Relaxed surfaces of Au2ZrIn (Fm-3m)

Miller indices refer to the conventional cell with roughly a = 6.7 Å. A slab's termination, or an adsorbate's site, needn't be the most stable one. Unless it was free, the lattice is the bulk crystal's, which may come from another functional.

A (110) slab (14 Au, 7 In and 7 Zr atoms), relaxed in PBEsol:
28
Lattice="4.7507 0 0 0 6.7185 0 0 0 29.252" pbc="T T F"
In 0 3.359 7.287
Au 2.375 1.575 7.474
Au 2.375 5.144 7.474
Zr 0 0 7.671
Zr 2.375 3.359 9.832
In 2.375 0 9.918
Au 0 1.743 9.862
Au 0 4.975 9.862
Au 2.375 1.704 12.235
Au 2.375 5.014 12.235
Zr 0 0 12.253
In 0 3.359 12.253
In 2.375 0 14.626
Au 0 1.682 14.626
Zr 2.375 3.359 14.626
Au 0 5.036 14.626
Zr 0 0 16.999
Au 2.375 1.704 17.017
In 0 3.359 16.999
Au 2.375 5.014 17.017
In 2.375 0 19.334
Au 0 1.743 19.391
Zr 2.375 3.359 19.42
Au 0 4.975 19.391
Zr 0 0 21.581
Au 2.375 1.575 21.778
Au 2.375 5.144 21.778
In 0 3.359 21.965

A (111) slab (16 Au, 8 In and 8 Zr atoms), relaxed in PBEsol:
32
Lattice="4.7507 0 0 0 8.2284 0 0 0 30.5156" pbc="T T F"
In 0 2.689 7.819
Au 2.375 1.332 8.423
Au 0 5.376 8.688
Au 2.375 6.799 9
Zr 2.375 4.008 9.37
Zr 0 8.215 9.404
Au 0 2.741 10.701
In 2.375 1.195 11.277
In 0 5.534 11.433
Au 2.375 4.063 12.224
Au 0 8.202 12.268
Zr 2.375 6.778 13.254
Zr 0 2.759 13.477
Au 2.375 1.325 14.131
Au 0 5.498 14.394
In 0 0.033 15.24
In 2.375 4.081 15.275
Au 2.375 6.844 16.122
Au 0 2.789 16.384
Zr 2.375 1.355 17.039
Zr 0 5.564 17.262
Au 2.375 4.14 18.248
Au 0 0.051 18.291
In 2.375 6.809 19.083
In 0 2.919 19.239
Au 2.375 1.373 19.815
Zr 0 0.106 21.146
Zr 2.375 4.127 21.111
Au 0 5.543 21.515
Au 2.375 6.966 21.828
Au 0 2.782 22.093
In 2.375 1.425 22.697

A (211) slab (16 Au, 8 In and 8 Zr atoms), relaxed in PBEsol with the first 16 atoms held:
32
Lattice="4.7507 0 0 0 11.6367 0 0 0 24.5998" pbc="T T F"
In 2.375 1.939 10.243
Au 2.375 4.849 10.243
Zr 2.375 7.758 10.243
Au 2.375 10.667 10.243
Au 0 0.97 11.614
Zr 0 3.879 11.614
Au 0 6.788 11.614
In 0 9.697 11.614
Zr 2.375 0 12.986
Au 2.375 2.909 12.986
In 2.375 5.818 12.986
Au 2.375 8.728 12.986
In 0 1.939 14.357
Au 0 4.849 14.357
Zr 0 7.758 14.357
Au 0 10.667 14.357
In 2.375 9.664 7.525
Au 2.375 0.854 7.703
Au 2.375 6.721 7.668
Zr 2.375 3.762 7.778
Au 0 2.468 8.22
Au 0 8.441 8.383
In 0 5.553 8.628
Zr 0 11.333 8.839
Zr 2.375 4.183 15.761
In 2.375 9.962 15.972
Au 2.375 7.075 16.217
Au 2.375 1.411 16.38
Zr 0 0.117 16.822
Au 0 3.025 16.897
Au 0 8.795 16.932
In 0 5.851 17.075
